Relaxed structures from a DFT study of a Mo vacancy near the interface of h-BN on monolayer MoS2

They can include metastable forms and reference structures, such as a clean host or a free molecule. Learned potentials proposed many of the starting structures, and made any amorphous part.

A periodic cell (B126Mo25N126S52, charge +2, net moment 2 μB), relaxed in r2SCAN+rVV10:
329
Lattice="11.4384 0 0 0 19.8119 0 0 0 16.3476" pbc="T T T"
S 4.729 0.343 1.521
S 1.653 1.098 1.521
S 10.004 1.856 1.519
S 6.923 2.626 1.521
S 3.854 3.395 1.52
S 0.767 4.129 1.521
S 9.121 4.892 1.522
S 6.046 5.676 1.519
S 2.955 6.453 1.527
S 8.279 7.965 1.531
S 5.194 8.721 1.518
S 2.109 9.485 1.55
S 10.426 10.269 1.548
S 7.359 11.026 1.52
S 4.299 11.779 1.52
S 1.196 12.511 1.529
S 9.55 13.318 1.52
S 6.481 14.074 1.519
S 3.398 14.824 1.52
S 0.33 15.581 1.519
S 8.687 16.355 1.52
S 5.605 17.112 1.521
S 2.529 17.867 1.521
S 10.889 18.627 1.521
S 7.805 19.394 1.521
S 11.328 7.179 1.557
Mo 11.329 0.593 3.079
Mo 8.246 1.358 3.079
Mo 5.167 2.122 3.079
Mo 2.1 2.875 3.079
Mo 10.444 3.629 3.08
Mo 7.356 4.403 3.08
Mo 4.284 5.177 3.079
Mo 1.186 5.904 3.079
Mo 9.586 6.656 3.081
Mo 6.508 7.448 3.08
Mo 3.433 8.24 3.077
Mo 8.687 9.774 3.082
Mo 5.609 10.502 3.079
Mo 2.553 11.247 3.078
Mo 10.845 12.029 3.079
Mo 7.796 12.803 3.079
Mo 4.723 13.562 3.078
Mo 1.64 14.301 3.078
Mo 10.008 15.089 3.079
Mo 6.927 15.845 3.079
Mo 3.845 16.599 3.078
Mo 0.77 17.357 3.079
Mo 9.127 18.127 3.079
Mo 6.047 18.887 3.079
Mo 2.971 19.644 3.079
S 4.729 0.343 4.636
S 1.653 1.097 4.637
S 10.004 1.855 4.639
S 6.923 2.625 4.637
S 3.854 3.395 4.639
S 0.767 4.129 4.638
S 9.12 4.891 4.639
S 6.046 5.676 4.64
S 2.955 6.454 4.63
S 11.327 7.177 4.606
S 8.277 7.965 4.631
S 5.191 8.722 4.639
S 2.102 9.484 4.6
S 10.422 10.271 4.617
S 7.357 11.028 4.64
S 4.298 11.779 4.636
S 1.196 12.51 4.627
S 9.551 13.319 4.637
S 6.481 14.074 4.638
S 3.397 14.823 4.636
S 0.33 15.581 4.638
S 8.687 16.355 4.637
S 5.605 17.112 4.636
S 2.529 17.867 4.636
S 10.889 18.627 4.636
S 7.805 19.393 4.637
N 5.491 2.799 7.948
B 5.763 4.213 7.935
N 7.126 4.686 7.927
N 4.673 5.158 7.928
B 7.397 6.101 7.931
N 11.21 6.1 7.943
B 4.947 6.572 7.932
N 8.76 6.573 7.931
B 2.495 7.044 7.939
N 6.308 7.046 7.929
B 0.044 7.517 7.929
N 3.857 7.517 7.934
N 1.406 7.988 7.925
B 9.032 7.989 7.942
N 10.393 8.46 7.927
B 1.678 9.403 7.932
N 3.041 9.876 7.949
B 10.666 9.875 7.933
N 0.589 10.347 7.926
B 0.862 11.762 7.939
N 11.21 12.706 7.93
B 0.045 14.122 7.929
N 1.407 14.592 7.927
N 10.393 15.064 7.928
B 1.679 16.009 7.937
N 3.041 16.479 7.948
B 10.666 16.481 7.939
N 0.59 16.952 7.936
B 2.495 0.442 8.012
N 6.309 0.441 7.954
B 0.045 0.913 8.044
N 3.857 0.914 7.987
N 1.406 1.385 8.049
B 9.033 1.384 8.009
B 6.581 1.855 7.961
N 10.394 1.856 8.045
B 4.129 2.327 7.981
N 7.943 2.327 7.978
B 1.678 2.799 8.035
N 3.039 3.271 7.999
B 10.666 3.27 8.029
N 0.589 3.743 8.03
B 8.215 3.741 7.968
N 9.577 4.214 7.987
B 3.312 4.685 7.966
B 0.862 5.155 7.981
N 2.222 5.629 7.958
B 9.848 5.628 7.956
B 6.581 8.46 7.968
B 4.131 8.931 7.962
N 7.942 8.933 7.966
N 5.492 9.404 7.993
B 8.213 10.348 7.989
B 5.764 10.819 8.029
N 9.575 10.819 7.951
B 3.314 11.292 7.986
N 7.125 11.291 8.032
N 4.675 11.762 8.031
N 2.224 12.233 7.96
B 9.848 12.236 7.959
B 7.397 12.707 8.028
B 4.947 13.178 8.032
N 8.758 13.178 7.988
B 2.496 13.65 7.965
N 6.308 13.649 8.039
N 3.858 14.12 7.996
B 9.031 14.594 7.967
B 6.58 15.064 8.003
B 4.13 15.536 7.978
N 7.942 15.536 7.975
N 5.491 16.007 7.98
B 8.215 16.952 7.96
B 5.764 17.423 7.96
N 9.577 17.424 7.951
B 3.312 17.896 7.962
N 7.126 17.895 7.952
B 0.862 18.368 7.98
N 4.674 18.367 7.953
N 2.223 18.839 7.985
B 9.85 18.839 7.986
B 7.399 19.31 7.963
N 11.211 19.311 8.01
B 4.946 19.782 7.963
N 8.761 19.782 7.987
N 2.483 0.445 11.253
B 6.296 0.444 11.253
N 0.032 0.916 11.252
B 3.845 0.916 11.253
B 1.394 1.388 11.253
N 9.019 1.388 11.252
N 6.568 1.86 11.253
B 10.381 1.86 11.253
N 4.117 2.332 11.254
B 7.93 2.331 11.253
N 1.667 2.804 11.254
B 5.479 2.803 11.254
B 3.028 3.275 11.254
N 10.654 3.275 11.254
B 0.577 3.746 11.254
N 8.203 3.747 11.254
N 5.752 4.219 11.254
B 9.564 4.218 11.254
N 3.301 4.691 11.255
B 7.113 4.69 11.254
N 0.85 5.162 11.254
B 4.662 5.162 11.254
B 2.211 5.633 11.254
N 9.837 5.634 11.255
N 7.386 6.105 11.254
B 11.199 6.105 11.254
N 4.935 6.577 11.254
B 8.748 6.577 11.255
N 2.484 7.049 11.254
B 6.296 7.049 11.254
N 0.033 7.521 11.253
B 3.845 7.52 11.254
B 1.394 7.992 11.254
N 9.02 7.992 11.254
N 6.569 8.464 11.254
B 10.382 8.464 11.254
N 4.117 8.936 11.253
B 7.931 8.936 11.254
N 1.666 9.407 11.254
B 5.479 9.408 11.253
B 3.028 9.879 11.253
N 10.654 9.879 11.253
B 0.577 10.351 11.253
N 8.203 10.351 11.255
N 5.752 10.822 11.253
B 9.565 10.823 11.253
N 3.3 11.294 11.252
B 7.113 11.295 11.254
N 0.849 11.766 11.252
B 4.662 11.766 11.252
B 2.211 12.238 11.252
N 9.837 12.238 11.252
N 7.386 12.709 11.253
B 11.198 12.71 11.252
N 4.934 13.181 11.252
B 8.747 13.181 11.252
N 2.483 13.653 11.252
B 6.296 13.653 11.253
N 0.032 14.124 11.252
B 3.845 14.125 11.252
B 1.394 14.596 11.251
N 9.02 14.596 11.252
N 6.569 15.068 11.252
B 10.381 15.068 11.252
N 4.117 15.54 11.252
B 7.93 15.54 11.252
N 1.666 16.011 11.251
B 5.479 16.012 11.252
B 3.028 16.483 11.252
N 10.654 16.483 11.251
B 0.577 16.955 11.251
N 8.203 16.955 11.252
N 5.752 17.426 11.252
B 9.564 17.427 11.252
N 3.3 17.898 11.252
B 7.113 17.898 11.252
N 0.849 18.37 11.251
B 4.662 18.37 11.252
B 2.211 18.841 11.252
N 9.836 18.841 11.251
N 7.385 19.313 11.252
B 11.198 19.313 11.252
N 4.934 19.785 11.252
B 8.747 19.785 11.252
B 2.478 0.431 14.493
B 0.028 0.902 14.46
N 3.839 0.903 14.52
N 1.389 1.374 14.457
B 9.016 1.373 14.495
B 6.564 1.845 14.545
N 10.377 1.845 14.459
B 4.112 2.316 14.527
N 7.926 2.316 14.527
B 1.661 2.788 14.473
N 3.022 3.26 14.51
B 10.649 3.259 14.478
N 0.572 3.732 14.479
B 8.198 3.73 14.539
N 9.56 4.203 14.52
B 3.295 4.674 14.544
B 0.844 5.145 14.528
B 6.563 8.449 14.537
B 4.114 8.92 14.543
N 7.925 8.922 14.541
N 5.474 9.393 14.512
B 8.196 10.337 14.518
B 5.746 10.808 14.476
B 3.296 11.281 14.518
N 7.108 11.28 14.475
N 4.657 11.751 14.473
N 2.207 12.222 14.543
B 9.831 12.225 14.548
B 7.38 12.696 14.478
B 4.93 13.167 14.473
N 8.741 13.167 14.519
B 2.479 13.639 14.538
N 6.291 13.638 14.468
N 3.841 14.109 14.507
B 9.014 14.582 14.539
B 6.563 15.053 14.503
B 4.113 15.525 14.526
N 7.924 15.525 14.531
N 5.474 15.996 14.525
B 8.198 16.941 14.545
B 5.747 17.412 14.544
B 3.295 17.885 14.542
B 0.845 18.357 14.522
N 2.206 18.828 14.519
B 9.833 18.828 14.517
B 7.382 19.299 14.54
N 11.194 19.3 14.492
B 4.929 19.771 14.542
N 8.744 19.771 14.515
N 6.292 0.43 14.551
N 5.474 2.788 14.56
B 5.746 4.202 14.573
N 7.109 4.675 14.58
N 4.656 5.147 14.581
N 2.205 5.618 14.551
B 9.831 5.617 14.553
B 7.38 6.09 14.576
N 11.193 6.089 14.566
B 4.929 6.561 14.575
N 8.742 6.562 14.577
B 2.478 7.033 14.568
N 6.291 7.035 14.577
B 0.027 7.506 14.579
N 3.84 7.506 14.573
N 1.389 7.977 14.582
B 9.014 7.978 14.565
N 10.376 8.449 14.581
B 1.66 9.392 14.573
N 3.024 9.865 14.555
B 10.649 9.864 14.574
N 0.572 10.336 14.579
N 9.558 10.808 14.556
B 0.844 11.751 14.566
N 11.193 12.695 14.576
B 0.027 14.111 14.576
N 1.39 14.581 14.577
N 10.376 15.053 14.577
B 1.662 15.998 14.566
N 3.024 16.468 14.555
B 10.649 16.47 14.565
N 0.573 16.941 14.566
N 9.56 17.413 14.552
N 7.109 17.884 14.552
N 4.657 18.356 14.552

A periodic cell (B126Mo25N126S52), relaxed in r2SCAN+rVV10:
329
Lattice="11.4384 0 0 0 19.8119 0 0 0 16.3476" pbc="T T T"
S 1.432 0.072 1.524
S 9.789 0.824 1.514
S 6.703 1.598 1.512
S 3.629 2.381 1.522
S 0.556 3.078 1.522
S 8.91 3.869 1.52
S 5.831 4.666 1.51
S 2.74 5.458 1.536
S 11.142 6.093 1.509
S 8.094 6.949 1.524
S 4.987 7.717 1.533
S 1.94 8.524 1.532
S 10.165 9.262 1.512
S 7.132 10.028 1.526
S 4.111 10.783 1.538
S 0.981 11.48 1.543
S 9.343 12.294 1.532
S 6.266 13.056 1.529
S 3.184 13.794 1.534
S 0.118 14.553 1.525
S 8.465 15.333 1.522
S 5.38 16.087 1.528
S 2.308 16.843 1.527
S 10.672 17.601 1.523
S 7.585 18.368 1.52
S 4.503 19.135 1.523
Mo 0.954 4.888 3.044
Mo 8.499 8.774 3.042
Mo 8.028 0.332 3.073
Mo 4.946 1.103 3.075
Mo 1.88 1.843 3.083
Mo 10.225 2.591 3.072
Mo 7.136 3.375 3.062
Mo 4.068 4.165 3.073
Mo 9.398 5.63 3.098
Mo 6.318 6.435 3.068
Mo 3.225 7.244 3.119
Mo 5.412 9.496 3.091
Mo 2.355 10.215 3.059
Mo 10.63 11.003 3.115
Mo 7.583 11.795 3.087
Mo 4.52 12.551 3.098
Mo 1.428 13.276 3.088
Mo 9.789 14.075 3.078
Mo 6.708 14.827 3.086
Mo 3.623 15.576 3.088
Mo 0.552 16.333 3.082
Mo 8.908 17.105 3.079
Mo 5.825 17.867 3.08
Mo 2.748 18.621 3.082
Mo 11.109 19.378 3.079
S 1.429 0.074 4.64
S 9.786 0.829 4.635
S 6.706 1.606 4.627
S 3.636 2.383 4.633
S 0.546 3.109 4.625
S 8.889 3.849 4.621
S 5.838 4.664 4.623
S 2.725 5.432 4.622
S 11.065 6.111 4.635
S 8.09 6.962 4.613
S 5.024 7.699 4.637
S 10.229 9.305 4.634
S 7.17 10.009 4.637
S 4.091 10.761 4.644
S 0.998 11.476 4.632
S 9.335 12.321 4.639
S 3.179 13.801 4.65
S 0.112 14.556 4.639
S 8.47 15.337 4.639
S 5.383 16.093 4.641
S 2.304 16.847 4.641
S 10.67 17.604 4.636
S 7.588 18.375 4.634
S 4.507 19.141 4.635
S 1.974 8.444 4.651
S 6.273 13.058 4.652
B 0.1 1.222 7.927
N 1.462 1.694 7.93
B 9.087 1.694 7.947
N 10.449 2.166 7.932
N 7.997 2.637 7.947
N 5.546 3.108 7.944
B 5.819 4.524 7.944
N 7.182 4.996 7.949
N 6.364 7.354 7.947
B 6.637 8.769 7.944
N 5.546 9.713 7.925
B 5.819 11.128 7.933
N 7.181 11.6 7.937
N 4.73 12.072 7.944
B 0.917 18.675 7.949
N 11.265 19.618 7.928
B 5.002 0.277 8.004
N 8.813 0.278 7.967
B 2.551 0.75 7.954
N 6.363 0.749 7.996
N 3.913 1.221 7.968
B 6.635 2.165 7.959
B 4.184 2.637 7.953
B 1.733 3.11 7.955
N 3.095 3.582 7.956
B 10.722 3.582 7.964
N 0.645 4.053 7.982
B 8.271 4.053 7.956
N 9.633 4.524 7.981
B 3.367 4.997 7.974
B 0.916 5.469 8.02
N 4.729 5.468 7.953
N 2.278 5.94 8.016
B 9.906 5.94 8.014
B 7.455 6.411 7.966
B 5.001 6.883 7.955
N 8.816 6.882 8.005
B 2.549 7.355 8.014
N 3.912 7.826 7.974
N 1.461 8.298 8.047
B 9.089 8.297 8.005
N 10.449 8.769 8.04
B 4.184 9.241 7.955
N 7.999 9.24 7.964
B 1.733 9.711 8.007
N 3.094 10.184 7.971
B 10.721 10.182 8.003
N 0.644 10.655 8
B 8.271 10.655 7.955
N 9.632 11.127 7.971
B 3.367 11.599 7.956
B 0.916 12.07 7.968
N 2.278 12.543 7.959
B 9.904 12.542 7.961
B 7.453 13.016 7.968
N 11.266 13.014 7.954
B 5.002 13.487 7.983
N 8.814 13.488 7.968
B 2.551 13.958 7.973
N 6.364 13.96 8
B 0.1 14.43 7.956
N 3.913 14.431 8.001
N 1.462 14.902 7.965
B 9.086 14.903 7.987
B 6.636 15.374 8.036
N 10.448 15.374 7.966
B 4.186 15.845 8.032
N 7.997 15.846 8.029
B 1.735 16.317 7.979
N 3.096 16.788 8.018
B 10.72 16.789 7.967
N 0.645 17.26 7.958
B 8.269 17.261 8.024
N 9.63 17.732 7.984
B 3.369 18.203 8.012
N 7.18 18.204 8.048
N 4.729 18.675 8.042
N 2.279 19.146 7.967
B 9.903 19.147 7.959
B 7.452 19.618 8.007
N 11.266 6.411 8.054
B 0.1 7.826 8.052
N 5.547 16.317 8.065
B 5.819 17.732 8.059
B 6.363 0.75 11.25
N 0.099 1.222 11.25
B 3.912 1.222 11.25
B 1.461 1.693 11.25
N 9.087 1.693 11.248
N 6.636 2.165 11.248
B 10.448 2.165 11.249
N 4.184 2.637 11.249
B 7.997 2.637 11.248
N 1.733 3.108 11.249
B 5.546 3.108 11.248
B 3.095 3.58 11.249
N 10.721 3.58 11.248
B 0.644 4.052 11.249
N 8.269 4.052 11.247
N 5.818 4.523 11.248
B 9.631 4.524 11.248
N 3.368 4.995 11.25
B 7.18 4.995 11.248
N 0.916 5.467 11.25
B 4.729 5.467 11.25
N 9.903 5.939 11.248
N 7.452 6.41 11.249
B 11.265 6.41 11.25
B 8.814 6.882 11.25
N 5.001 0.278 11.251
B 8.814 0.278 11.25
N 2.55 0.75 11.251
B 2.278 5.939 11.251
N 5.001 6.882 11.251
N 2.551 7.354 11.252
B 6.363 7.354 11.251
N 0.099 7.825 11.252
B 3.912 7.825 11.253
B 1.461 8.297 11.254
N 9.086 8.297 11.252
N 6.635 8.769 11.254
B 10.448 8.769 11.253
N 4.184 9.241 11.256
B 7.997 9.24 11.254
N 1.733 9.713 11.256
B 5.546 9.712 11.256
B 3.095 10.184 11.257
N 10.721 10.184 11.255
B 0.644 10.655 11.257
N 8.269 10.656 11.256
N 5.818 11.127 11.258
B 9.632 11.127 11.256
N 3.367 11.599 11.259
B 7.18 11.599 11.258
N 0.916 12.071 11.258
B 4.729 12.071 11.259
B 2.278 12.543 11.259
N 9.904 12.543 11.257
N 7.453 13.014 11.258
B 11.265 13.014 11.258
N 5.001 13.486 11.259
B 8.814 13.486 11.258
N 2.55 13.958 11.259
B 6.363 13.957 11.258
N 0.099 14.429 11.258
B 3.912 14.429 11.259
B 1.461 14.901 11.258
N 9.087 14.901 11.257
N 6.636 15.373 11.257
B 10.448 15.373 11.257
N 4.184 15.845 11.257
B 7.997 15.844 11.256
N 1.733 16.316 11.256
B 5.546 16.316 11.256
B 3.095 16.788 11.256
N 10.721 16.788 11.255
B 0.644 17.26 11.255
N 8.27 17.26 11.254
N 5.818 17.732 11.254
B 9.631 17.731 11.254
N 3.367 18.203 11.254
B 7.18 18.203 11.253
N 0.916 18.675 11.253
B 4.729 18.675 11.253
B 2.278 19.147 11.252
N 9.904 19.147 11.252
N 7.453 19.619 11.251
B 11.265 19.618 11.251
N 11.265 6.412 14.443
N 5.546 16.317 14.45
B 5.818 17.732 14.449
B 5 0.278 14.496
N 8.812 0.278 14.532
N 6.362 0.75 14.501
B 2.55 0.75 14.548
N 3.912 1.221 14.532
B 9.085 1.694 14.549
B 6.634 2.165 14.535
B 4.183 2.637 14.544
N 7.996 2.637 14.546
B 1.732 3.111 14.544
N 3.094 3.582 14.542
B 10.72 3.583 14.531
N 0.644 4.054 14.517
B 8.27 4.053 14.535
N 9.631 4.525 14.509
B 3.365 4.998 14.525
N 7.18 4.996 14.543
B 0.915 5.47 14.479
N 4.728 5.468 14.544
N 2.277 5.94 14.485
B 9.905 5.94 14.479
B 7.454 6.411 14.531
B 5 6.884 14.546
N 8.815 6.883 14.491
B 2.548 7.356 14.492
B 0.099 7.826 14.451
N 3.911 7.826 14.532
N 1.46 8.298 14.464
B 9.088 8.297 14.499
N 10.448 8.769 14.464
N 7.998 9.24 14.547
B 1.732 9.711 14.51
B 10.72 10.183 14.507
N 0.643 10.655 14.515
N 9.631 11.127 14.538
B 0.915 12.07 14.549
B 7.452 13.016 14.55
B 5.001 13.488 14.538
N 8.813 13.488 14.549
B 2.55 13.958 14.547
N 6.363 13.96 14.52
N 3.912 14.431 14.519
B 9.085 14.903 14.528
B 6.635 15.374 14.479
N 10.447 15.374 14.548
B 4.185 15.845 14.484
N 7.996 15.846 14.484
B 1.734 16.317 14.534
N 3.095 16.788 14.495
B 10.72 16.789 14.543
B 8.268 17.261 14.484
N 9.629 17.732 14.524
B 3.368 18.203 14.495
N 7.179 18.204 14.457
N 4.728 18.675 14.463
N 2.278 19.146 14.538
B 9.902 19.147 14.544
B 7.451 19.618 14.493
B 0.098 1.223 14.572
N 1.461 1.694 14.57
N 10.448 2.166 14.565
N 5.545 3.109 14.55
B 5.818 4.525 14.551
N 6.363 7.354 14.556
B 6.636 8.769 14.566
B 4.183 9.241 14.559
N 5.545 9.713 14.588
N 3.093 10.184 14.551
B 8.27 10.656 14.557
B 5.818 11.128 14.584
B 3.366 11.599 14.565
N 7.18 11.6 14.579
N 4.729 12.072 14.576
N 2.277 12.543 14.562
B 9.903 12.542 14.553
N 11.265 13.015 14.561
B 0.099 14.43 14.559
N 1.461 14.902 14.551
N 0.644 17.26 14.552
B 0.916 18.675 14.557
N 11.264 19.619 14.574

A periodic cell (B126Mo25N126S52, charge +1, net moment 3 μB), relaxed in r2SCAN+rVV10:
329
Lattice="11.4384 0 0 0 19.8119 0 0 0 16.3476" pbc="T T T"
S 1.814 0.472 1.523
S 10.168 1.225 1.521
S 7.086 1.995 1.522
S 4.01 2.767 1.521
S 0.924 3.501 1.52
S 9.283 4.267 1.52
S 6.2 5.045 1.523
S 3.114 5.837 1.533
S 8.424 7.333 1.52
S 5.369 8.106 1.516
S 7.547 10.395 1.518
S 4.491 11.158 1.516
S 1.375 11.876 1.533
S 9.725 12.683 1.519
S 6.659 13.443 1.52
S 3.568 14.194 1.523
S 0.497 14.953 1.52
S 8.858 15.724 1.522
S 5.775 16.484 1.522
S 2.695 17.243 1.523
S 11.055 18.001 1.522
S 7.974 18.765 1.522
S 4.894 19.529 1.523
S 0.059 6.587 1.582
S 2.311 8.876 1.563
S 10.637 9.609 1.579
Mo 8.409 0.727 3.08
Mo 5.328 1.495 3.08
Mo 2.257 2.249 3.08
Mo 10.606 3 3.08
Mo 7.52 3.772 3.08
Mo 4.438 4.547 3.08
Mo 1.332 5.277 3.08
Mo 9.716 6.045 3.08
Mo 6.665 6.822 3.08
Mo 3.625 7.62 3.08
Mo 8.846 9.113 3.08
Mo 5.794 9.882 3.08
Mo 2.756 10.641 3.08
Mo 11.011 11.395 3.079
Mo 7.975 12.173 3.08
Mo 4.902 12.935 3.08
Mo 1.809 13.675 3.079
Mo 10.18 14.456 3.079
Mo 7.098 15.217 3.08
Mo 4.014 15.973 3.08
Mo 0.936 16.731 3.08
Mo 9.296 17.498 3.08
Mo 6.215 18.26 3.08
Mo 3.135 19.018 3.08
Mo 0.054 19.775 3.08
S 1.814 0.472 4.636
S 10.168 1.225 4.639
S 7.086 1.995 4.638
S 4.01 2.767 4.638
S 0.924 3.501 4.64
S 9.283 4.267 4.639
S 6.2 5.045 4.636
S 3.114 5.837 4.626
S 0.059 6.586 4.578
S 8.424 7.333 4.639
S 5.369 8.106 4.643
S 2.311 8.876 4.596
S 10.637 9.609 4.58
S 7.547 10.395 4.641
S 4.491 11.158 4.643
S 1.375 11.876 4.626
S 9.725 12.683 4.64
S 6.659 13.443 4.639
S 3.568 14.194 4.636
S 0.497 14.953 4.639
S 8.858 15.724 4.637
S 5.775 16.484 4.637
S 2.695 17.243 4.637
S 11.055 18.001 4.637
S 7.974 18.765 4.637
S 4.894 19.529 4.636
N 8.698 0.159 7.947
N 4.613 5.347 7.943
B 4.885 6.762 7.934
B 2.433 7.234 7.944
N 6.248 7.233 7.943
N 3.795 7.706 7.913
N 1.344 8.177 7.944
B 6.52 8.649 7.94
B 4.068 9.121 7.92
N 7.881 9.12 7.947
B 1.616 9.592 7.933
N 5.43 9.594 7.925
N 2.979 10.066 7.925
B 10.604 10.064 7.937
N 0.528 10.536 7.933
B 8.153 10.537 7.946
N 9.515 11.008 7.93
B 9.787 12.424 7.944
N 11.15 12.895 7.945
N 10.332 15.253 7.947
B 10.605 16.669 7.942
N 9.515 17.612 7.928
B 0.801 18.555 7.95
B 9.787 19.028 7.936
N 11.15 19.5 7.936
B 4.885 0.158 7.964
B 2.434 0.63 7.959
N 6.247 0.63 7.955
N 3.796 1.102 7.95
B 11.422 1.103 7.97
N 1.345 1.575 7.97
B 8.971 1.574 7.983
B 6.52 2.045 7.969
N 10.333 2.047 7.999
B 4.068 2.517 7.955
N 7.882 2.518 7.995
B 1.617 2.989 7.989
N 5.431 2.989 7.957
N 2.978 3.461 7.965
B 10.605 3.461 8.03
N 0.527 3.933 8.021
B 8.154 3.932 8.02
B 5.703 4.403 7.967
N 9.515 4.404 8.046
B 3.251 4.875 7.962
N 7.065 4.875 7.998
B 0.8 5.347 8.005
N 2.161 5.819 7.971
B 9.787 5.818 8.029
B 7.337 6.29 7.989
N 11.148 6.291 8.007
N 8.698 6.762 8.01
B 11.421 7.706 7.973
B 8.97 8.176 7.975
N 10.332 8.648 7.961
B 5.702 11.009 7.963
B 3.252 11.481 7.97
N 7.064 11.481 7.963
B 0.801 11.952 7.953
N 4.613 11.953 7.993
N 2.163 12.424 7.983
B 7.335 12.896 7.989
B 4.885 13.368 8.035
N 8.697 13.367 7.962
B 2.435 13.839 8.019
N 6.247 13.839 8.032
B 11.423 14.311 7.965
N 1.346 14.781 7.999
B 8.97 14.783 7.966
B 6.519 15.254 8.028
N 7.88 15.725 7.986
B 1.618 16.197 7.997
N 5.429 16.197 8.046
N 2.979 16.668 8.026
N 0.529 17.139 7.952
B 8.152 17.14 7.963
B 5.702 17.611 8.007
B 3.251 18.082 7.996
N 7.063 18.083 7.971
N 4.612 18.554 7.991
N 2.162 19.026 7.962
B 7.336 19.498 7.957
N 3.796 14.31 8.056
B 4.068 15.725 8.052
N 4.885 0.159 11.253
B 8.697 0.159 11.253
N 2.434 0.63 11.253
B 6.246 0.63 11.253
B 3.795 1.102 11.253
N 11.421 1.102 11.253
B 1.344 1.573 11.253
N 8.97 1.574 11.253
N 6.519 2.045 11.253
B 10.332 2.045 11.253
N 4.068 2.517 11.253
B 7.881 2.517 11.253
N 1.617 2.989 11.254
B 5.429 2.989 11.253
B 2.978 3.46 11.254
N 10.604 3.46 11.253
B 0.527 3.932 11.253
N 8.153 3.932 11.253
N 5.702 4.404 11.253
B 9.515 4.404 11.254
N 3.251 4.876 11.254
B 7.064 4.875 11.253
N 0.8 5.348 11.253
B 4.612 5.347 11.253
B 2.162 5.819 11.254
N 9.787 5.819 11.254
N 7.336 6.291 11.253
B 11.149 6.291 11.254
N 4.885 6.763 11.253
B 8.698 6.763 11.253
N 2.434 7.234 11.253
B 6.247 7.234 11.253
B 3.796 7.706 11.253
N 11.421 7.706 11.254
B 1.344 8.178 11.254
N 8.97 8.178 11.253
N 6.519 8.649 11.253
B 10.332 8.649 11.253
N 4.068 9.121 11.253
B 7.881 9.121 11.253
N 1.617 9.593 11.254
B 5.43 9.593 11.253
B 2.979 10.065 11.253
N 10.604 10.065 11.253
B 0.527 10.536 11.253
N 8.153 10.536 11.253
N 5.702 11.008 11.253
B 9.515 11.008 11.253
N 3.251 11.479 11.253
B 7.064 11.48 11.253
N 0.8 11.951 11.253
B 4.613 11.951 11.253
B 2.161 12.423 11.253
N 9.787 12.423 11.253
N 7.336 12.895 11.253
B 11.149 12.895 11.253
N 4.885 13.366 11.253
B 8.698 13.367 11.253
N 2.433 13.838 11.253
B 6.247 13.838 11.253
B 3.795 14.31 11.253
N 11.421 14.31 11.253
B 1.344 14.782 11.253
N 8.97 14.781 11.253
N 6.519 15.253 11.253
B 10.332 15.253 11.253
N 4.068 15.725 11.253
B 7.88 15.725 11.253
N 1.616 16.197 11.253
B 5.429 16.197 11.253
B 2.978 16.669 11.253
N 10.604 16.668 11.253
B 0.527 17.14 11.253
N 8.153 17.14 11.253
N 5.702 17.612 11.253
B 9.515 17.612 11.253
N 3.251 18.084 11.253
B 7.064 18.084 11.253
N 0.8 18.555 11.253
B 4.613 18.555 11.253
B 2.161 19.027 11.253
N 9.787 19.027 11.253
N 7.336 19.499 11.253
B 11.149 19.499 11.253
B 4.884 0.157 14.543
B 2.433 0.63 14.547
B 11.42 1.103 14.537
N 1.343 1.574 14.537
B 8.97 1.574 14.524
B 6.519 2.045 14.538
N 10.331 2.046 14.507
N 7.881 2.517 14.512
B 1.615 2.989 14.518
N 5.429 2.989 14.55
N 2.977 3.461 14.542
B 10.603 3.461 14.477
N 0.526 3.933 14.486
B 8.153 3.932 14.487
B 5.702 4.403 14.54
N 9.514 4.404 14.46
B 3.249 4.875 14.545
N 7.064 4.875 14.509
B 0.799 5.347 14.502
N 2.159 5.819 14.536
B 9.785 5.818 14.478
B 7.336 6.289 14.518
N 11.147 6.29 14.5
N 8.697 6.761 14.497
B 11.42 7.706 14.534
B 8.969 8.176 14.531
N 10.33 8.648 14.546
B 5.701 11.009 14.543
B 3.25 11.481 14.537
N 7.062 11.481 14.543
N 4.612 11.952 14.514
N 2.161 12.423 14.524
B 7.334 12.896 14.518
B 4.884 13.368 14.471
N 8.696 13.367 14.544
B 2.434 13.839 14.487
N 6.245 13.839 14.475
N 3.795 14.31 14.451
B 11.421 14.31 14.542
N 1.345 14.781 14.507
B 8.968 14.783 14.541
B 6.517 15.254 14.479
B 4.067 15.725 14.455
N 7.878 15.725 14.521
B 1.617 16.196 14.51
N 5.428 16.196 14.461
N 2.978 16.667 14.48
B 8.151 17.14 14.544
B 5.7 17.611 14.5
B 3.25 18.082 14.511
N 7.062 18.083 14.536
N 4.611 18.554 14.516
N 2.161 19.026 14.545
B 7.335 19.498 14.55
N 8.697 0.159 14.56
N 6.246 0.63 14.552
N 3.795 1.102 14.557
B 4.067 2.517 14.552
N 4.612 5.347 14.564
B 4.884 6.761 14.573
B 2.432 7.234 14.563
N 6.246 7.233 14.564
N 3.794 7.705 14.594
N 1.343 8.177 14.563
B 6.518 8.649 14.567
B 4.067 9.121 14.587
N 7.88 9.12 14.559
B 1.615 9.592 14.574
N 5.429 9.593 14.582
N 2.978 10.065 14.582
B 10.603 10.064 14.569
N 0.526 10.536 14.574
B 8.152 10.536 14.561
N 9.513 11.008 14.577
B 0.8 11.951 14.553
B 9.786 12.424 14.563
N 11.149 12.895 14.561
N 10.331 15.253 14.56
B 10.604 16.668 14.565
N 0.527 17.139 14.555
N 9.513 17.612 14.579
B 0.799 18.555 14.557
B 9.786 19.027 14.571
N 11.148 19.499 14.571
